Relaxed structures from a DFT study of these cases:
- the reaction Ni* + 2 Cl* + Hacac(g) → Ni vacancy + NiCl(acac)(g) + HCl(g) at a top Ni atom (originally bonded to 5 Cl) on NiCl2(10-14)
- the etch reaction NiCl2(s) + Hacac(g) → NiCl(acac)(g) + HCl(g) of bulk NiCl2 (R-3m)
- the reaction Ni* + 2 Cl* → Ni vacancy + NiCl2(g) at a top Ni atom (originally bonded to 5 Cl) on NiCl2(10-14)
- the reaction Ni* + Cl* + Hacac(g) → Ni(acac)* + HCl(g) at a top Ni atom (originally bonded to 5 Cl) on NiCl2(10-14)
- the reaction Ni(acac)* + Cl* → Ni vacancy + NiCl(acac)(g) at a top Ni atom (originally bonded to 5 Cl) on NiCl2(10-14)
- a top Ni atom (originally bonded to 5 Cl) carrying 1 acac (the surface has 1 Cl fewer) on NiCl2(10-14)

They can include metastable forms and reference structures, such as a clean host or a free molecule. Learned potentials proposed many of the starting structures, and made any amorphous part.

A slab (C5Cl47H7Ni24O2, net moment 48 μB), relaxed in r2SCAN+rVV10 with the first 18 atoms held:
85
Lattice="12.4831 0 0 -4.6805 11.5724 0 0 0 27.5" pbc="T T F"
Cl 9.55 1.821 6
Cl 6.689 3.749 6
Cl 3.828 5.678 6
Cl 0.968 7.607 6
Cl -1.893 9.536 6
Cl 7.73 11.464 6
Cl 4.924 1.132 6.312
Cl 2.064 3.06 6.312
Cl -0.797 4.989 6.312
Cl 8.825 6.918 6.312
Cl 5.965 8.847 6.312
Cl 3.104 10.775 6.312
Ni 7.295 1.563 6.384
Ni 4.435 3.492 6.384
Ni 1.574 5.42 6.384
Ni -1.287 7.349 6.384
Ni 8.336 9.278 6.384
Ni 5.475 11.207 6.384
Cl 2.519 0.646 8.748
Ni 4.87 1.05 8.714
Cl 7.226 1.458 8.704
Ni 2.007 2.976 8.716
Cl 4.367 3.388 8.703
Ni -0.858 4.904 8.719
Cl 1.506 5.314 8.697
Ni 8.766 6.831 8.731
Cl -1.358 7.245 8.698
Ni 5.906 8.751 8.722
Cl 8.259 9.173 8.7
Cl 0.694 10.287 8.737
Ni 3.045 10.688 8.714
Cl 5.398 11.101 8.703
Cl -0.349 2.574 8.765
Cl 9.275 4.505 8.789
Cl 6.425 6.418 8.784
Cl 3.554 8.357 8.753
Ni 2.477 0.585 11.132
Cl 4.824 0.969 11.104
Cl 1.973 2.914 11.104
Cl -0.868 4.855 11.099
Cl 8.735 6.8 11.121
Cl 1.151 7.865 11.143
Ni 3.511 8.283 11.14
Cl 5.849 8.709 11.103
Cl -1.725 9.806 11.135
Ni 0.633 10.205 11.111
Cl 2.982 10.619 11.112
Cl 0.119 0.187 11.169
Ni -0.378 2.529 11.153
Ni 9.259 4.476 11.196
Cl 4.027 5.951 11.172
Ni 6.39 6.361 11.19
Cl 9.735 2.119 11.251
Cl 6.946 4.029 11.357
Ni -1.81 9.681 13.448
Ni 0.083 0.113 13.482
Cl 2.44 0.49 13.546
Ni 3.986 5.833 13.488
Ni 1.069 7.735 13.455
Cl 0.535 10.1 13.514
Ni 9.708 2.125 13.571
Cl -0.378 2.472 13.566
Cl 9.357 4.463 13.588
Cl 6.301 6.406 13.553
Cl 3.42 8.217 13.554
Ni 6.978 4.067 13.821
Cl -1.192 7.493 13.844
Cl 4.622 3.668 13.868
Cl 1.713 5.57 13.87
Cl 8.429 9.478 13.874
Cl 5.635 11.483 13.879
O 7.742 2.163 14.189
H 2.924 11.195 14.304
C 7.522 0.043 15.302
C 7.317 1.521 15.25
O 6.982 4.419 15.738
H 2.019 11.143 15.837
H 3.765 11.385 15.839
C 6.737 2.14 16.342
C 6.682 3.532 16.579
H 6.4 1.491 17.139
H 5.165 4.27 17.846
C 6.227 4.018 17.923
H 6.762 4.931 18.182
H 6.347 3.269 18.703

A slab (C5Cl47H7Ni24O2, net moment 48 μB), relaxed in r2SCAN+rVV10 with the first 18 atoms held:
85
Lattice="12.4831 0 0 -4.6805 11.5724 0 0 0 27.5" pbc="T T F"
Cl 9.55 1.821 6
Cl 6.689 3.749 6
Cl 3.828 5.678 6
Cl 0.968 7.607 6
Cl -1.893 9.536 6
Cl 7.73 11.464 6
Cl 4.924 1.132 6.312
Cl 2.064 3.06 6.312
Cl -0.797 4.989 6.312
Cl 8.825 6.918 6.312
Cl 5.965 8.847 6.312
Cl 3.104 10.775 6.312
Ni 7.295 1.563 6.384
Ni 4.435 3.492 6.384
Ni 1.574 5.42 6.384
Ni -1.287 7.349 6.384
Ni 8.336 9.278 6.384
Ni 5.475 11.207 6.384
Ni 4.868 1.049 8.717
Cl 7.23 1.459 8.703
Ni 2.002 2.976 8.719
Cl 4.367 3.385 8.697
Ni -0.857 4.902 8.73
Cl 1.502 5.316 8.698
Ni 8.766 6.822 8.722
Cl -1.364 7.245 8.699
Cl 3.556 8.358 8.736
Ni 5.907 8.76 8.715
Cl 8.259 9.172 8.703
Cl 0.697 10.294 8.746
Ni 3.05 10.693 8.714
Cl 5.406 11.103 8.704
Cl 2.51 0.646 8.765
Cl -0.348 2.575 8.791
Cl 9.285 4.491 8.783
Cl 6.414 6.429 8.753
Cl 4.834 0.983 11.105
Cl 1.992 2.926 11.099
Cl -0.886 4.873 11.119
Cl 4.009 5.936 11.144
Ni 6.371 6.353 11.14
Cl 8.71 6.778 11.104
Cl 1.133 7.878 11.132
Ni 3.491 8.275 11.109
Cl 5.841 8.688 11.114
Ni 0.655 10.228 11.13
Cl 3.003 10.612 11.104
Ni 2.481 0.601 11.154
Ni -0.364 2.548 11.196
Cl 6.886 4.022 11.174
Ni 9.251 4.434 11.189
Cl -1.703 9.83 11.17
Cl 0.112 0.19 11.253
Cl 9.805 2.105 11.356
Ni 1.05 7.754 13.448
Ni 6.842 3.907 13.49
Ni 3.926 5.806 13.454
Cl 3.392 8.172 13.512
Ni -1.742 9.759 13.482
Cl 0.619 10.133 13.546
Ni 0.081 0.202 13.57
Cl 2.483 0.545 13.567
Cl -0.263 2.54 13.585
Cl 9.16 4.479 13.554
Cl 6.279 6.289 13.554
Ni 9.836 2.148 13.825
Cl 1.665 5.567 13.844
Cl 7.478 1.743 13.873
Cl 4.57 3.642 13.874
Cl -1.194 7.551 13.866
Cl 8.49 9.56 13.886
O 10.593 0.247 14.189
H 5.775 9.282 14.299
C 5.487 11.179 15.25
C 5.688 9.7 15.298
O 9.844 2.502 15.744
H 4.86 9.228 15.826
H 6.606 9.466 15.841
C 9.594 0.224 16.345
C 9.543 1.616 16.584
H 4.579 11.147 17.142
C 9.091 2.103 17.929
H 8.027 2.35 17.855
H 9.623 3.017 18.185
H 9.216 1.354 18.709
